Relaxed surfaces of Ti3Ru2Pd2 (I4/mmm)

Miller indices refer to the conventional cell with roughly a = 3.1 Å, c = 21.4 Å. A slab's termination, or an adsorbate's site, needn't be the most stable one. Unless it was free, the lattice is the bulk crystal's, which may come from another functional.

A (001) slab (2 Pd, 2 Ru and 3 Ti atoms), relaxed in RPBE:
7
Lattice="3.1363 0 0 0 3.1363 0 0 0 23.7803" pbc="T T F"
Pd 0 0 7.265
Ti 1.568 1.568 8.807
Ru 0 0 10.337
Ti 1.568 1.568 11.89
Ru 0 0 13.443
Ti 1.568 1.568 14.973
Pd 0 0 16.515

A (001) slab with H added as an adsorbate (1 H, 8 Pd, 8 Ru and 12 Ti atoms), relaxed in RPBE with the first 16 atoms held:
29
Lattice="6.2726 0 0 0 6.2726 0 0 0 23.7803" pbc="T T F"
Pd 0 0 6.015
Pd 3.136 0 6.015
Pd 0 3.136 6.015
Pd 3.136 3.136 6.015
Ti 1.568 1.568 7.557
Ti 4.704 1.568 7.557
Ti 1.568 4.704 7.557
Ti 4.704 4.704 7.557
Ru 0 0 9.087
Ru 3.136 0 9.087
Ru 0 3.136 9.087
Ru 3.136 3.136 9.087
Ti 1.568 1.568 10.64
Ti 4.704 1.568 10.64
Ti 1.568 4.704 10.64
Ti 4.704 4.704 10.64
Ru 3.143 0 12.2
Ru 6.266 0 12.2
Ru 3.137 3.136 12.187
Ru 6.272 3.136 12.187
Ti 1.568 1.582 13.724
Ti 4.704 1.568 13.723
Ti 1.568 4.69 13.724
Ti 4.704 4.705 13.723
Pd 0.136 0 15.274
Pd 3.001 0 15.274
Pd 3.168 3.136 15.264
Pd 6.24 3.136 15.264
H 1.568 0 16.386

A (001) slab with H added as an adsorbate (1 H, 8 Pd, 8 Ru and 12 Ti atoms), relaxed in RPBE with the first 16 atoms held:
29
Lattice="6.2726 0 0 0 6.2726 0 0 0 23.7803" pbc="T T F"
Pd 0 0 6.015
Pd 3.136 0 6.015
Pd 0 3.136 6.015
Pd 3.136 3.136 6.015
Ti 1.568 1.568 7.557
Ti 4.704 1.568 7.557
Ti 1.568 4.704 7.557
Ti 4.704 4.704 7.557
Ru 0 0 9.087
Ru 3.136 0 9.087
Ru 0 3.136 9.087
Ru 3.136 3.136 9.087
Ti 1.568 1.568 10.64
Ti 4.704 1.568 10.64
Ti 1.568 4.704 10.64
Ti 4.704 4.704 10.64
Ru 0.003 0.003 12.189
Ru 3.137 0.001 12.195
Ru 0.003 3.133 12.189
Ru 3.137 3.135 12.195
Ti 4.689 1.568 13.724
Ti 1.581 4.704 13.722
Ti 4.724 4.704 13.693
Ti 1.547 1.568 13.77
Pd 3.121 0.011 15.275
Pd 3.121 3.125 15.275
Pd 6.249 3.166 15.258
Pd 6.249 6.243 15.258
H 2.173 1.568 15.797

A (001) slab with H added as an adsorbate (1 H, 8 Pd, 8 Ru and 12 Ti atoms), relaxed in RPBE with the first 16 atoms held:
29
Lattice="6.2726 0 0 0 6.2726 0 0 0 23.7803" pbc="T T F"
Pd 0 0 6.015
Pd 3.136 0 6.015
Pd 0 3.136 6.015
Pd 3.136 3.136 6.015
Ti 1.568 1.568 7.557
Ti 4.704 1.568 7.557
Ti 1.568 4.704 7.557
Ti 4.704 4.704 7.557
Ru 0 0 9.087
Ru 3.136 0 9.087
Ru 0 3.136 9.087
Ru 3.136 3.136 9.087
Ti 1.568 1.568 10.64
Ti 4.704 1.568 10.64
Ti 1.568 4.704 10.64
Ti 4.704 4.704 10.64
Ru 0 0 12.197
Ru 3.135 0 12.193
Ru 0 3.135 12.193
Ru 3.136 3.136 12.187
Ti 1.584 1.584 13.747
Ti 4.71 1.561 13.715
Ti 1.561 4.71 13.715
Ti 4.692 4.692 13.721
Pd 0.026 0.026 15.256
Pd 3.115 0.008 15.256
Pd 0.008 3.115 15.256
Pd 3.155 3.155 15.262
H 1.316 1.316 15.757

A (001) slab with H added as an adsorbate (1 H, 8 Pd, 8 Ru and 12 Ti atoms), relaxed in RPBE with the first 16 atoms held:
29
Lattice="6.2726 0 0 0 6.2726 0 0 0 23.7803" pbc="T T F"
Pd 0 0 6.015
Pd 3.136 0 6.015
Pd 0 3.136 6.015
Pd 3.136 3.136 6.015
Ti 1.568 1.568 7.557
Ti 4.704 1.568 7.557
Ti 1.568 4.704 7.557
Ti 4.704 4.704 7.557
Ru 0 0 9.087
Ru 3.136 0 9.087
Ru 0 3.136 9.087
Ru 3.136 3.136 9.087
Ti 1.568 1.568 10.64
Ti 4.704 1.568 10.64
Ti 1.568 4.704 10.64
Ti 4.704 4.704 10.64
Ru 3.137 3.137 12.194
Ru 6.272 3.137 12.194
Ru 3.137 6.272 12.194
Ru 6.272 6.272 12.194
Ti 1.568 1.568 13.732
Ti 4.704 1.568 13.712
Ti 1.568 4.704 13.712
Ti 4.704 4.704 13.745
Pd 0.021 0.021 15.256
Pd 3.115 0.021 15.256
Pd 0.021 3.115 15.256
Pd 3.115 3.115 15.256
H 1.568 1.568 15.735

A (001) slab with CO added as an adsorbate (1 C, 1 O, 8 Pd, 8 Ru and 12 Ti atoms), relaxed in RPBE with the first 16 atoms held:
30
Lattice="6.2726 0 0 0 6.2726 0 0 0 23.7803" pbc="T T F"
Pd 0 0 6.015
Pd 3.136 0 6.015
Pd 0 3.136 6.015
Pd 3.136 3.136 6.015
Ti 1.568 1.568 7.557
Ti 4.704 1.568 7.557
Ti 1.568 4.704 7.557
Ti 4.704 4.704 7.557
Ru 0 0 9.087
Ru 3.136 0 9.087
Ru 0 3.136 9.087
Ru 3.136 3.136 9.087
Ti 1.568 1.568 10.64
Ti 4.704 1.568 10.64
Ti 1.568 4.704 10.64
Ti 4.704 4.704 10.64
Ru 3.142 0 12.205
Ru 6.267 0 12.206
Ru 3.139 3.136 12.185
Ru 6.269 3.137 12.186
Ti 1.568 1.593 13.711
Ti 4.704 1.559 13.727
Ti 1.568 4.679 13.712
Ti 4.704 4.715 13.727
Pd 0.165 0 15.328
Pd 2.974 -0.001 15.327
Pd 3.157 3.136 15.255
Pd 6.251 3.136 15.255
C 1.571 6.271 16.917
O 1.57 6.268 18.085

A (001) slab with CO added as an adsorbate (1 C, 1 O, 8 Pd, 8 Ru and 12 Ti atoms), relaxed in RPBE with the first 16 atoms held:
30
Lattice="6.2726 0 0 0 6.2726 0 0 0 23.7803" pbc="T T F"
Pd 0 0 6.015
Pd 3.136 0 6.015
Pd 0 3.136 6.015
Pd 3.136 3.136 6.015
Ti 1.568 1.568 7.557
Ti 4.704 1.568 7.557
Ti 1.568 4.704 7.557
Ti 4.704 4.704 7.557
Ru 0 0 9.087
Ru 3.136 0 9.087
Ru 0 3.136 9.087
Ru 3.136 3.136 9.087
Ti 1.568 1.568 10.64
Ti 4.704 1.568 10.64
Ti 1.568 4.704 10.64
Ti 4.704 4.704 10.64
Ru 0 0 12.247
Ru 3.136 0 12.183
Ru 0 3.136 12.184
Ru 3.136 3.136 12.161
Ti 1.605 1.604 13.725
Ti 4.667 1.604 13.726
Ti 1.605 4.668 13.726
Ti 4.667 4.667 13.726
Pd 0 0 15.246
Pd 3.135 0 15.226
Pd -0.001 3.135 15.225
Pd 3.135 3.135 15.37
C 6.264 6.266 17.203
O 6.259 6.264 18.356
